Relaxed structures: P63/mmc Nb2AlC(10-10) on Pmc21 AlInN2(010) [wurtzite (10-10)]

2 cells of Nb2AlC(10-10) on 5 of AlInN2(010), with [1-210] along [10-1]; the film is strained by +4.3% and −1.9% in the plane and −0.3% along its normal. The learned potential PET-MAD placed the film on the substrate, for up to three pairs of terminations. DFT then relaxed up to 6 Å on each side of the interface, with the rest of the substrate held and the rest of the film rigid, and the same atoms of each slab alone.

The interface (60 Al, 20 C, 40 In, 80 N and 40 Nb atoms), relaxed in r2SCAN+rVV10:
240
Lattice="3.288 5.3682 0 -13.1522 5.3682 0 0 0 50.4" pbc="T T F"
N -6.577 3.134 7.247
N -3.289 3.134 7.247
N 0 3.134 7.247
N -9.864 8.502 7.247
N -6.577 8.502 7.247
In -9.866 5.17 7.406
In -6.578 5.17 7.406
In -3.29 5.17 7.406
In -0.002 5.17 7.406
In -9.866 10.538 7.406
Al -4.932 2.661 8.03
Al -1.644 2.661 8.03
Al -11.508 8.029 8.03
Al -8.22 8.029 8.03
Al -4.932 8.029 8.03
N -1.646 0.783 8.27
N -11.51 6.151 8.27
N -8.222 6.151 8.27
N -4.934 6.151 8.27
N -1.646 6.151 8.27
N -8.221 3.475 9.795
N -4.933 3.475 9.795
N -1.645 3.475 9.795
N 1.643 3.475 9.795
N -8.221 8.843 9.795
Al -11.508 5.346 10.01
Al -8.22 5.346 10.01
Al -4.932 5.346 10.01
Al -1.644 5.346 10.01
Al 1.644 5.346 10.01
N -0.001 0.509 10.826
N -9.865 5.878 10.826
N -6.577 5.878 10.826
N -3.289 5.878 10.826
N -0.001 5.878 10.826
In -6.577 2.694 10.89
In -3.289 2.694 10.89
In -0.001 2.694 10.89
In -9.865 8.062 10.89
In -6.577 8.062 10.89
In -9.864 5.364 12.921
In -6.576 5.364 12.921
In -3.288 5.364 12.921
In 0 5.364 12.921
In -9.864 10.732 12.921
N -6.576 3.183 13
N -3.288 3.183 13
N 0 3.183 13
N -9.864 8.551 13
N -6.576 8.551 13
Al -4.932 2.673 13.864
Al -1.644 2.673 13.864
Al -11.508 8.041 13.864
Al -8.22 8.041 13.864
Al -4.932 8.041 13.864
N -1.644 0.796 14.016
N -11.508 6.164 14.016
N -8.22 6.164 14.016
N -4.932 6.165 14.016
N -1.644 6.165 14.016
N -8.22 3.481 15.56
N -4.932 3.481 15.56
N -1.644 3.481 15.56
N 1.644 3.48 15.56
N -8.22 8.849 15.56
Al -11.508 5.357 15.712
Al -8.22 5.357 15.712
Al -4.932 5.357 15.712
Al -1.644 5.357 15.712
Al 1.644 5.357 15.712
N 0 0.499 16.576
N -9.864 5.867 16.576
N -6.576 5.867 16.576
N -3.288 5.867 16.576
N 0 5.867 16.576
In -3.288 2.68 16.655
In 0 2.68 16.655
In -9.864 8.048 16.655
In -6.576 8.048 16.655
In -3.288 8.048 16.655
In -9.864 5.364 18.683
In -6.576 5.364 18.683
In -3.288 5.364 18.683
In 0 5.364 18.683
In -9.864 10.732 18.683
N -6.576 3.183 18.762
N -3.288 3.183 18.762
N 0 3.183 18.762
N -9.864 8.551 18.762
N -6.576 8.551 18.762
Al -4.932 2.673 19.626
Al -1.644 2.673 19.626
Al -11.508 8.041 19.626
Al -8.22 8.041 19.626
Al -4.932 8.041 19.626
N -1.644 0.796 19.778
N -11.508 6.164 19.778
N -8.22 6.164 19.778
N -4.932 6.165 19.778
N -1.644 6.165 19.778
N -8.22 3.481 21.322
N -4.932 3.481 21.322
N -1.644 3.481 21.322
N 1.644 3.48 21.322
N -8.22 8.849 21.322
Al -11.508 5.357 21.474
Al -8.22 5.357 21.474
Al -4.932 5.357 21.474
Al -1.644 5.357 21.474
Al 1.644 5.357 21.474
N 0 0.499 22.338
N -9.864 5.867 22.338
N -6.576 5.867 22.338
N -3.288 5.867 22.338
N 0 5.867 22.338
In -3.288 2.68 22.417
In 0 2.68 22.417
In -9.864 8.048 22.417
In -6.576 8.048 22.417
In -3.288 8.048 22.417
In -3.276 5.334 24.433
In -9.886 5.37 24.431
In -6.576 5.368 24.435
In 0.002 0.044 24.472
N -6.56 3.188 24.498
N -3.279 3.156 24.528
In -0.002 5.373 24.471
N -9.882 8.601 24.51
N -6.579 8.563 24.493
N -0.005 3.189 24.57
Al -4.926 8.045 25.323
Al -8.239 8.077 25.332
Al -4.933 2.63 25.358
Al -1.655 2.657 25.431
Al -11.485 8.08 25.42
N -11.482 6.215 25.548
N -8.242 6.206 25.475
N -4.911 6.172 25.499
N -1.65 0.78 25.581
N -1.675 6.125 25.581
N -8.217 3.547 26.966
N -4.919 3.478 27.015
N -8.208 8.952 26.977
N -1.675 3.456 27.189
N 1.669 3.473 27.196
Al -4.946 5.345 27.177
Al -8.208 5.421 27.156
Al -1.614 5.347 27.331
Al -11.516 5.439 27.26
Al 1.611 5.388 27.353
N -6.572 5.931 27.938
N 0.009 0.462 28.113
In 0.001 2.557 28.145
In -6.599 2.806 28.139
N -0.022 5.884 28.129
In -6.57 8.157 28.087
In -3.365 2.607 28.23
N -3.347 5.814 28.197
N -9.829 5.95 28.185
In -9.744 8.334 28.324
Al -6.616 5.726 29.8
Nb -9.506 5.888 30.143
Nb -3.698 5.79 30.161
Al -4.959 8.589 30.438
Nb -5.522 3.237 30.732
Nb -7.662 8.446 30.698
C -3.504 3.774 31.075
C -9.691 7.911 31.095
C -11.229 5.208 31.192
C -1.96 6.45 31.196
Nb -3.459 1.813 32.123
Nb -1.824 4.525 32.118
Nb -11.365 7.143 32.123
Nb -9.726 9.856 32.128
Al -5.819 6.998 32.33
Al -7.366 4.636 32.435
Al -0.837 1.806 33.049
Nb -10.072 4.463 33.018
Nb -4.689 4.495 33.038
Nb -8.498 7.17 33.025
Nb -3.114 7.2 33.017
Al 0.802 4.492 33.051
C -4.504 2.452 33.898
C -2.823 5.155 33.901
C -10.361 6.509 33.897
C -8.678 9.207 33.894
Nb -2.656 3.131 34.804
Nb -12.172 5.84 34.811
Nb -1.013 5.82 34.81
Nb -10.529 8.531 34.807
Al -4.952 8.506 34.837
Al -6.585 5.848 34.866
Nb -5.574 3.147 35.673
Al -0.016 3.148 35.676
Nb -9.251 5.83 35.67
Nb -3.93 5.831 35.673
Al 1.628 5.832 35.676
Nb -7.606 8.514 35.67
C -3.714 3.818 36.56
C -11.112 5.159 36.558
C -2.07 6.502 36.56
C -9.468 7.843 36.558
Nb -3.497 1.804 37.445
Al -7.412 4.495 37.444
Nb -1.853 4.488 37.445
Nb -11.329 7.172 37.449
Al -5.768 7.179 37.444
Nb -9.685 9.856 37.449
Al -0.84 1.802 38.329
Nb -10.06 4.492 38.321
Nb -4.765 4.485 38.324
Al 0.804 4.486 38.329
Nb -8.416 7.176 38.321
Nb -3.121 7.169 38.324
C -4.566 2.467 39.203
C -2.922 5.151 39.203
C -10.257 6.511 39.204
C -8.613 9.195 39.204
Al -6.588 5.839 40.022
Al -4.944 8.523 40.022
Nb -2.695 3.106 40.093
Nb -1.052 5.79 40.093
Nb -12.127 5.873 40.097
Nb -10.483 8.558 40.097
Al -0.012 3.148 40.875
Al 1.632 5.833 40.875
Nb -5.568 3.083 40.984
Nb -3.924 5.767 40.984
Nb -9.251 5.893 40.98
Nb -7.607 8.577 40.98
C -3.85 3.839 41.997
C -10.969 5.137 41.989
C -2.206 6.523 41.997
C -9.325 7.821 41.989
Nb -3.547 1.759 42.566
Nb -1.903 4.443 42.566
Nb -11.27 7.223 42.564
Nb -9.626 9.907 42.564
Al -0.832 1.804 43.186
Al 0.812 4.488 43.186

The strained slab of P63/mmc Nb2AlC(10-10) alone (20 Al, 20 C and 40 Nb atoms), relaxed in r2SCAN+rVV10:
80
Lattice="3.288 5.3682 0 -13.1522 5.3682 0 0 0 26.88" pbc="T T F"
Al -6.613 5.875 6.617
Al -4.969 8.559 6.616
Nb -5.601 3.267 7.43
Nb -9.269 5.798 7.43
Nb -3.957 5.951 7.43
Nb -7.625 8.483 7.43
C -3.638 3.858 7.995
C -11.233 5.208 7.995
C -1.994 6.542 7.995
C -9.589 7.892 7.995
Nb -3.53 1.904 8.976
Nb -1.886 4.588 8.976
Nb -11.341 7.161 8.975
Nb -9.697 9.845 8.975
Al -7.436 4.531 9.141
Al -5.792 7.216 9.141
Al -0.859 1.849 9.879
Nb -10.119 4.518 9.924
Nb -4.752 4.547 9.924
Al 0.785 4.533 9.879
Nb -8.475 7.202 9.924
Nb -3.108 7.231 9.924
C -4.512 2.505 10.78
C -2.868 5.189 10.78
C -10.361 6.56 10.779
C -8.717 9.244 10.779
Nb -2.679 3.177 11.679
Nb -12.193 5.887 11.679
Al -6.613 5.874 11.673
Nb -1.035 5.861 11.679
Nb -10.549 8.571 11.679
Al -4.969 8.558 11.674
Nb -5.597 3.19 12.554
Al -0.039 3.191 12.557
Nb -9.273 5.873 12.55
Nb -3.953 5.874 12.554
Al 1.605 5.875 12.557
Nb -7.629 8.557 12.55
C -3.736 3.861 13.44
C -11.135 5.203 13.439
C -2.092 6.545 13.44
C -9.491 7.887 13.439
Nb -3.52 1.847 14.326
Al -7.435 4.538 14.325
Nb -1.876 4.531 14.326
Nb -11.351 7.215 14.329
Al -5.791 7.222 14.325
Nb -9.707 9.899 14.329
Al -0.862 1.845 15.209
Nb -10.083 4.535 15.201
Nb -4.787 4.528 15.205
Al 0.782 4.529 15.209
Nb -8.439 7.22 15.201
Nb -3.143 7.212 15.205
C -4.589 2.51 16.083
C -2.945 5.194 16.083
C -10.28 6.554 16.084
C -8.636 9.238 16.084
Al -6.611 5.882 16.903
Al -4.967 8.566 16.903
Nb -2.718 3.149 16.973
Nb -1.074 5.833 16.973
Nb -12.15 5.917 16.977
Nb -10.506 8.601 16.977
Al -0.035 3.192 17.756
Al 1.609 5.876 17.756
Nb -5.591 3.126 17.865
Nb -3.947 5.81 17.865
Nb -9.274 5.936 17.86
Nb -7.63 8.62 17.86
C -3.872 3.882 18.878
C -10.991 5.181 18.87
C -2.228 6.566 18.878
C -9.347 7.865 18.87
Nb -3.569 1.802 19.447
Nb -1.925 4.486 19.447
Nb -11.293 7.266 19.445
Nb -9.649 9.95 19.445
Al -0.855 1.847 20.066
Al 0.789 4.531 20.066
